Relaxed crystal structures

ErFe3N4 (P4/mmm), relaxed in r2SCAN:
{"group": "P4/mmm", "cell": {"a": 5.292, "c": 3.347}, "sites": [["Er", "1a", 0, 0, 0], ["Fe", "1d", 0.5, 0.5, 0.5], ["Fe", "2e", 0, 0.5, 0.5], ["N", "4k", 0.2468, 0.2468, 0.5]]}

ErFe3N4 (I-42m), relaxed in r2SCAN:
{"group": "I-42m", "cell": {"a": 5.176, "c": 6.329}, "sites": [["Er", "2b", 0, 0, 0.5], ["Fe", "2a", 0, 0, 0], ["Fe", "4d", 0, 0.5, 0.25], ["N", "8i", 0.2041, 0.2041, 0.1919]]}

ErFe3N4 (P3121), relaxed in r2SCAN:
{"group": "P3_121", "cell": {"a": 5.176, "c": 12.246}, "sites": [["Er", "3a", 0.4011, 0, "1/3"], ["Fe", "3b", 0.3099, 0, "5/6"], ["Fe", "6c", 0.3659, 0.9549, 0.0856], ["N", "6c", 0.3574, 0.2705, 0.155], ["N", "6c", 0.0476, 0.5774, 0.0483]]}

ErFe3N4 (Pnma), relaxed in r2SCAN:
{"group": "Pnma", "cell": {"a": 11.312, "b": 6.793, "c": 5.15}, "sites": [["Er", "4c", 0.4104, 0.75, 0.2721], ["Fe", "4c", 0.406, 0.25, 0.2928], ["Fe", "8d", 0.1653, 0.4998, 0.2916], ["N", "8d", 0.3224, 0.0273, 0.1572], ["N", "4c", 0.0803, 0.25, 0.2423], ["N", "4c", 0.1065, 0.75, 0.1695]]}

ErFe3N4 (Pnma), no spin, relaxed in r2SCAN:
{"group": "Pnma", "cell": {"a": 9.855, "b": 6.554, "c": 5.085}, "sites": [["Er", "4c", 0.4419, 0.75, 0.1859], ["Fe", "4c", 0.3927, 0.25, 0.2953], ["Fe", "8d", 0.1851, 0.4853, 0.2253], ["N", "8d", 0.3517, 0.0479, 0.0687], ["N", "4c", 0.0817, 0.25, 0.1669], ["N", "4c", 0.1617, 0.75, 0.1313]]}

ErFe3N4 (P21), relaxed in r2SCAN:
{"group": "P2_1", "cell": {"a": 6.58, "b": 5.212, "c": 5.718, "beta": 88.31}, "sites": [["Er", "2a", 0.8454, 0.96, 0.0991], ["Fe", "2a", 0.3687, -0.0432, 0.092], ["Fe", "2a", 0.1297, -0.0365, 0.5727], ["Fe", "2a", 0.6099, -0.05, 0.5891], ["N", "2a", 0.863, 0.4051, 0.0962], ["N", "2a", 0.4205, 0.3206, 0.0959], ["N", "2a", 0.1331, 0.3329, 0.5299], ["N", "2a", 0.624, 0.3242, 0.589]]}

ErFe3N4 (Cmc21), relaxed in r2SCAN:
{"group": "Cmc2_1", "cell": {"a": 3.311, "b": 46.059, "c": 5.068}, "sites": [["Er", "4a", 0, 0.697, 0.95], ["Er", "4a", 0, 0.2302, 0.446], ["Fe", "4a", 0, 0.0192, -0.0634], ["Fe", "4a", 0, 0.5387, 0.4363], ["Fe", "4a", 0, 0.5768, -0.0618], ["Fe", "4a", 0, 0.0971, 0.4364], ["Fe", "4a", 0, 0.1336, -0.0555], ["Fe", "4a", 0, 0.6556, 0.4518], ["N", "4a", 0, 0.0206, 0.3171], ["N", "4a", 0, 0.5371, 0.8168], ["N", "4a", 0, 0.5787, 0.319], ["N", "4a", 0, 0.0943, 0.8162], ["N", "4a", 0, 0.1375, 0.3234], ["N", "4a", 0, 0.6506, 0.829], ["N", "4a", 0, 0.6979, 0.4012], ["N", "4a", 0, 0.23, 0.9127]]}

ErFe3N4 (Amm2), relaxed in r2SCAN:
{"group": "Amm2", "cell": {"a": 3.244, "b": 3.262, "c": 72.26}, "sites": [["Er", "2a", 0, 0, 0], ["Er", "2b", 0.5, 0, 0.537], ["Er", "2a", 0, 0, 0.0732], ["Er", "2b", 0.5, 0, 0.6089], ["Fe", "2a", 0, 0, 0.139], ["Fe", "2b", 0.5, 0, 0.6663], ["Fe", "2a", 0, 0, 0.1956], ["Fe", "2b", 0.5, 0, 0.7249], ["Fe", "2a", 0, 0, 0.2542], ["Fe", "2b", 0.5, 0, 0.7834], ["Fe", "2a", 0, 0, 0.3127], ["Fe", "2b", 0.5, 0, 0.842], ["Fe", "2a", 0, 0, 0.3713], ["Fe", "2b", 0.5, 0, 0.9004], ["Fe", "2a", 0, 0, 0.4296], ["Fe", "2b", 0.5, 0, 0.958], ["N", "2b", 0.5, 0, 0.5063], ["N", "2a", 0, 0, 0.0422], ["N", "2b", 0.5, 0, 0.5782], ["N", "2a", 0, 0, 0.1124], ["N", "2b", 0.5, 0, 0.152], ["N", "2a", 0, 0, 0.6811], ["N", "2b", 0.5, 0, 0.2103], ["N", "2a", 0, 0, 0.7396], ["N", "2b", 0.5, 0, 0.2688], ["N", "2a", 0, 0, 0.7981], ["N", "2b", 0.5, 0, 0.3274], ["N", "2a", 0, 0, 0.8567], ["N", "2b", 0.5, 0, 0.3859], ["N", "2a", 0, 0, 0.915], ["N", "2b", 0.5, 0, 0.4442], ["N", "2a", 0, 0, 0.9684]]}

ErFe3N4 (Cm), relaxed in r2SCAN:
{"group": "Cm", "cell": {"a": 5.65, "b": 3.241, "c": 41.205, "beta": 90.03}, "sites": [["Er", "2a", 0, 0, 0], ["Er", "2a", 0.0023, 0, 0.7923], ["Er", "2a", 0.3321, 0, 0.9306], ["Er", "2a", 0.6661, 0, 0.8615], ["Fe", "2a", 0.3204, 0, 0.3719], ["Fe", "2a", 0.3214, 0, 0.1908], ["Fe", "2a", 0.3208, 0, 0.5532], ["Fe", "2a", 0.3395, 0, 0.0711], ["Fe", "2a", 0.3437, 0, 0.7335], ["Fe", "2a", 0.6537, 0, 0.251], ["Fe", "2a", 0.6538, 0, 0.4324], ["Fe", "2a", 0.6546, 0, 0.6137], ["Fe", "2a", 0.9871, 0, 0.1305], ["Fe", "2a", 0.987, 0, 0.3115], ["Fe", "2a", 0.9873, 0, 0.4928], ["Fe", "2a", 0.9884, 0, 0.6741], ["N", "2a", 0.3214, 0, 0.1447], ["N", "2a", 0.3217, 0, 0.3255], ["N", "2a", 0.3219, 0, 0.5068], ["N", "2a", 0.3226, 0, 0.6878], ["N", "2a", 0.3294, 0, 0.8241], ["N", "2a", 0.3306, 0, 0.0281], ["N", "2a", 0.655, 0, 0.3859], ["N", "2a", 0.6554, 0, 0.5672], ["N", "2a", 0.6562, 0, 0.2046], ["N", "2a", 0.6582, 0, 0.755], ["N", "2a", 0.6639, 0, 0.9624], ["N", "2a", 0.9882, 0, 0.2651], ["N", "2a", 0.9884, 0, 0.4463], ["N", "2a", 0.9891, 0, 0.6276], ["N", "2a", 0.997, 0, 0.8933], ["N", "2a", 0.9991, 0, 0.0843]]}

ErFe3N4 (Pmn21), relaxed in r2SCAN:
{"group": "Pmn2_1", "cell": {"a": 3.3, "b": 28.6, "c": 3.85}, "sites": [["Er", "2a", 0, 0.0421, -0.016], ["Er", "2a", 0, 0.1649, 0], ["Fe", "2a", 0, 0.2971, 0.1023], ["Fe", "2a", 0, 0.4129, 0.0992], ["Fe", "2a", 0, 0.529, 0.0986], ["Fe", "2a", 0, 0.6452, 0.0992], ["Fe", "2a", 0, 0.7624, 0.0908], ["Fe", "2a", 0, 0.8958, -0.0126], ["N", "2a", 0, 0.2408, 0.8426], ["N", "2a", 0, 0.355, 0.8501], ["N", "2a", 0, 0.471, 0.8501], ["N", "2a", 0, 0.5871, 0.8505], ["N", "2a", 0, 0.7035, 0.8508], ["N", "2a", 0, 0.829, 0.9728], ["N", "2a", 0, 0.8961, 0.4837], ["N", "2a", 0, 0.9628, -0.0167]]}
